Relaxed crystal structures

Li2HfZrCo2Si2 (P-4m2), relaxed in r2SCAN:
{"group": "P-4m2", "cell": {"a": 4.185, "c": 5.919}, "sites": [["Hf", "1a", 0, 0, 0], ["Zr", "1c", 0.5, 0.5, 0.5], ["Si", "1d", 0, 0, 0.5], ["Si", "1b", 0.5, 0.5, 0], ["Co", "2g", 0, 0.5, 0.2485], ["Li", "2g", 0, 0.5, 0.7505]]}

Hf2ZrOs3Ir3Al3 (P3m1), relaxed in r2SCAN:
{"group": "P3m1", "cell": {"a": 4.439, "c": 10.875}, "sites": [["Zr", "1a", 0, 0, 0], ["Os", "1a", 0, 0, 0.2511], ["Al", "1a", 0, 0, 0.4999], ["Ir", "1a", 0, 0, 0.7487], ["Hf", "1c", "2/3", "1/3", 0.3338], ["Os", "1c", "2/3", "1/3", 0.5831], ["Al", "1c", "2/3", "1/3", 0.8325], ["Ir", "1c", "2/3", "1/3", 0.0845], ["Hf", "1b", "1/3", "2/3", 0.6662], ["Os", "1b", "1/3", "2/3", 0.9157], ["Al", "1b", "1/3", "2/3", 0.1676], ["Ir", "1b", "1/3", "2/3", 0.4168]]}

Hf2ZrOs4Ir2Al2Si (P-3m1), relaxed in r2SCAN:
{"group": "P-3m1", "cell": {"a": 4.422, "c": 10.83}, "sites": [["Zr", "1a", 0, 0, 0], ["Si", "1b", 0, 0, 0.5], ["Os", "2c", 0, 0, 0.252], ["Hf", "2d", "1/3", "2/3", 0.665], ["Ir", "2d", "1/3", "2/3", 0.9164], ["Al", "2d", "1/3", "2/3", 0.1727], ["Os", "2d", "1/3", "2/3", 0.4186]]}

Li3Hf2ZrIr3Si3 (P3m1), relaxed in r2SCAN:
{"group": "P3m1", "cell": {"a": 4.356, "c": 10.673}, "sites": [["Zr", "1a", 0, 0, 0], ["Li", "1a", 0, 0, 0.2505], ["Si", "1a", 0, 0, 0.5001], ["Ir", "1a", 0, 0, 0.7484], ["Hf", "1c", "2/3", "1/3", 0.3337], ["Li", "1c", "2/3", "1/3", 0.583], ["Si", "1c", "2/3", "1/3", 0.8318], ["Ir", "1c", "2/3", "1/3", 0.0848], ["Hf", "1b", "1/3", "2/3", 0.6663], ["Li", "1b", "1/3", "2/3", 0.9165], ["Si", "1b", "1/3", "2/3", 0.1679], ["Ir", "1b", "1/3", "2/3", 0.4169]]}

LiHf2ZrOs2Ir3Al2Si (Imm2), relaxed in r2SCAN:
{"group": "Imm2", "cell": {"a": 4.429, "b": 13.295, "c": 6.21}, "sites": [["Zr", "2a", 0, 0, 0], ["Si", "2a", 0, 0, 0.5003], ["Ir", "2b", 0, 0.5, 0.2338], ["Li", "2b", 0, 0.5, 0.7397], ["Hf", "4d", 0, 0.3348, -0.0212], ["Al", "4d", 0, 0.3315, 0.4818], ["Ir", "4d", 0, 0.1691, 0.2332], ["Os", "4d", 0, 0.1641, 0.7324]]}

LiHf2ZrRu2Ir3Al2Si (Imm2), relaxed in r2SCAN:
{"group": "Imm2", "cell": {"a": 4.412, "b": 13.28, "c": 6.204}, "sites": [["Zr", "2a", 0, 0, 0], ["Si", "2a", 0, 0, 0.4991], ["Ir", "2b", 0, 0.5, 0.2356], ["Li", "2b", 0, 0.5, 0.7469], ["Hf", "4d", 0, 0.3338, -0.013], ["Al", "4d", 0, 0.3322, 0.4886], ["Ir", "4d", 0, 0.1679, 0.2403], ["Ru", "4d", 0, 0.1648, 0.739]]}

LiHf2ZrRu2Ir3Al2Si (P3m1), relaxed in r2SCAN:
{"group": "P3m1", "cell": {"a": 4.41, "c": 10.785}, "sites": [["Zr", "1a", 0, 0, 0], ["Ru", "1a", 0, 0, 0.2544], ["Al", "1a", 0, 0, 0.5022], ["Ir", "1a", 0, 0, 0.7537], ["Hf", "1c", "2/3", "1/3", 0.3354], ["Ru", "1c", "2/3", "1/3", 0.5873], ["Si", "1c", "2/3", "1/3", 0.834], ["Ir", "1c", "2/3", "1/3", 0.0809], ["Hf", "1b", "1/3", "2/3", 0.671], ["Li", "1b", "1/3", "2/3", 0.9203], ["Al", "1b", "1/3", "2/3", 0.1717], ["Ir", "1b", "1/3", "2/3", 0.4224]]}
